Relaxed crystal structures

Ca5(HAsO4)2(AsO4)2·4H2O (C2/c), relaxed in r2SCAN:
{"group": "C2/c", "cell": {"a": 18.686, "b": 9.742, "c": 10.193, "beta": 96.44}, "sites": [["Ca", "4e", 0, 0.1059, 0.25], ["Ca", "8f", 0.1747, 0.0315, 0.8607], ["Ca", "8f", 0.182, 0.4177, 0.8155], ["H", "8f", 0.0169, 0.2922, 0.0099], ["H", "8f", 0.029, 0.4728, 0.8548], ["H", "8f", 0.0615, 0.4053, 0.2728], ["H", "8f", 0.2067, 0.3612, 0.5219], ["H", "8f", 0.2346, 0.1565, 0.5784], ["As", "8f", 0.0849, 0.184, 0.5852], ["As", "8f", 0.1579, 0.2634, 0.1237], ["O", "8f", 0.0156, 0.3039, 0.5744], ["O", "8f", 0.0724, 0.4798, 0.337], ["O", "8f", 0.0702, 0.2746, 0.1531], ["O", "8f", 0.0747, 0.0706, 0.7041], ["O", "8f", 0.0855, 0.1092, 0.4372], ["O", "8f", 0.1624, 0.2686, 0.6327], ["O", "8f", 0.1613, 0.2425, 0.9596], ["O", "8f", 0.1986, 0.1274, 0.2026], ["O", "8f", 0.2038, 0.4069, 0.173], ["O", "8f", 0.2409, 0.4115, 0.4718]]}

CaCd(AsO4)(OH) (P212121), relaxed in r2SCAN:
{"group": "P2_12_12_1", "cell": {"a": 7.758, "b": 9.323, "c": 6.178}, "sites": [["Ca", "4a", 0.3555, 0.1643, 0.5064], ["Cd", "4a", 0.238, 0.5069, 0.2441], ["As", "4a", 0.1331, 0.1708, 0.0331], ["O", "4a", 0.9699, 0.0492, 0.9962], ["O", "4a", 0.294, 0.0646, 0.1281], ["O", "4a", 0.0934, 0.2883, 0.2368], ["O", "4a", 0.1746, 0.2539, 0.7951], ["O", "4a", 0.0907, 0.5937, 0.9767], ["H", "4a", 0.9854, 0.5379, 0.9568]]}

Ca5Mg4(AsO4)6 (I4122), relaxed in r2SCAN:
{"group": "I4_122", "cell": {"a": 12.339, "c": 12.373}, "sites": [["Ca", "4b", 0, 0, 0.5], ["Ca", "8f", 0.8818, 0.25, 0.125], ["Ca", "8f", 0.377, 0.25, 0.125], ["Mg", "16g", -0.0006, 0.7555, 0.8768], ["As", "8c", 0, 0, 0.2495], ["As", "8f", 0.6278, 0.25, 0.125], ["As", "8f", 0.1269, 0.25, 0.125], ["O", "16g", 0.9584, 0.7943, 0.0295], ["O", "16g", 0.0404, 0.6981, 0.7181], ["O", "16g", 0.1566, 0.7157, 0.9247], ["O", "16g", 0.8437, 0.7844, 0.8238], ["O", "16g", 0.0564, 0.903, 0.8266], ["O", "16g", 0.9478, 0.5932, 0.9104]]}

CaBiMgO2(AsO4) (Pnma), relaxed in r2SCAN:
{"group": "Pnma", "cell": {"a": 12.129, "b": 5.493, "c": 8.506}, "sites": [["Bi", "4c", 0.0878, 0.25, 0.0266], ["Mg", "4c", 0.121, 0.75, 0.7271], ["Ca", "4c", 0.0604, 0.75, 0.3308], ["As", "4c", 0.1989, 0.25, 0.5132], ["O", "8d", 0.976, 0.0104, 0.1543], ["O", "8d", 0.1175, 0.497, 0.5466], ["O", "4c", 0.3101, 0.25, 0.628], ["O", "4c", 0.2297, 0.25, 0.3199]]}

CaBiMgO2(AsO4) (Pnma), relaxed in PBE0:
{"group": "Pnma", "cell": {"a": 12.221, "b": 5.489, "c": 8.501}, "sites": [["Bi", "4c", 0.0861, 0.25, 0.0259], ["Mg", "4c", 0.121, 0.75, 0.7278], ["Ca", "4c", 0.0617, 0.75, 0.3306], ["As", "4c", 0.1991, 0.25, 0.5146], ["O", "8d", 0.9766, 0.0103, 0.1535], ["O", "8d", 0.1183, 0.4965, 0.5465], ["O", "4c", 0.3083, 0.25, 0.6307], ["O", "4c", 0.2319, 0.25, 0.3228]]}

CaBiZnO2(AsO4) (P21/c), relaxed in r2SCAN:
{"group": "P2_1/n", "cell": {"a": 8.487, "b": 12.142, "c": 5.582, "beta": 85.99}, "sites": [["Bi", "4e", 0.0259, 0.0888, 0.2408], ["Zn", "4e", 0.7409, 0.1214, 0.7751], ["Ca", "4e", 0.3265, 0.0723, 0.6873], ["As", "4e", 0.5041, 0.196, 0.206], ["O", "4e", 0.1608, 0.9798, -0.0177], ["O", "4e", 0.1524, 0.9754, 0.4615], ["O", "4e", 0.5472, 0.0981, 0.4026], ["O", "4e", 0.5248, 0.1448, 0.9198], ["O", "4e", 0.6087, 0.311, 0.2345], ["O", "4e", 0.308, 0.2228, 0.2649]]}

CaCd(AsO4)(OH) (Pnnm), relaxed in r2SCAN:
{"group": "Pnnm", "cell": {"a": 8.977, "b": 8.975, "c": 6.705}, "sites": [["Ca", "4e", 0, 0, 0.249], ["Cd", "4g", 0.1469, 0.3684, 0], ["As", "4g", 0.2597, 0.244, 0.5], ["O", "4g", 0.0977, 0.1484, 0.5], ["O", "4g", 0.3946, 0.1109, 0.5], ["O", "8h", 0.2804, 0.3538, 0.2958], ["O", "4g", 0.1201, 0.1284, 0], ["H", "4g", 0.2184, 0.0848, 0]]}

CaCd(AsO4)(OH) (C2/c), relaxed in r2SCAN:
{"group": "I2/a", "cell": {"a": 13.227, "b": 7.188, "c": 10.649, "beta": 106.38}, "sites": [["Cd", "8f", 0.1726, 0.942, 0.1895], ["Ca", "8f", 0.1042, 0.1294, 0.4614], ["As", "8f", 0.0783, 0.6418, 0.3866], ["O", "8f", 0.0565, 0.8166, 0.4826], ["O", "8f", 0.9697, 0.5878, 0.2658], ["O", "8f", 0.1764, 0.702, 0.321], ["O", "8f", 0.1193, 0.4542, 0.4844], ["O", "8f", 0.2476, 0.1298, 0.359], ["H", "8f", 0.2241, 0.2502, 0.3224]]}
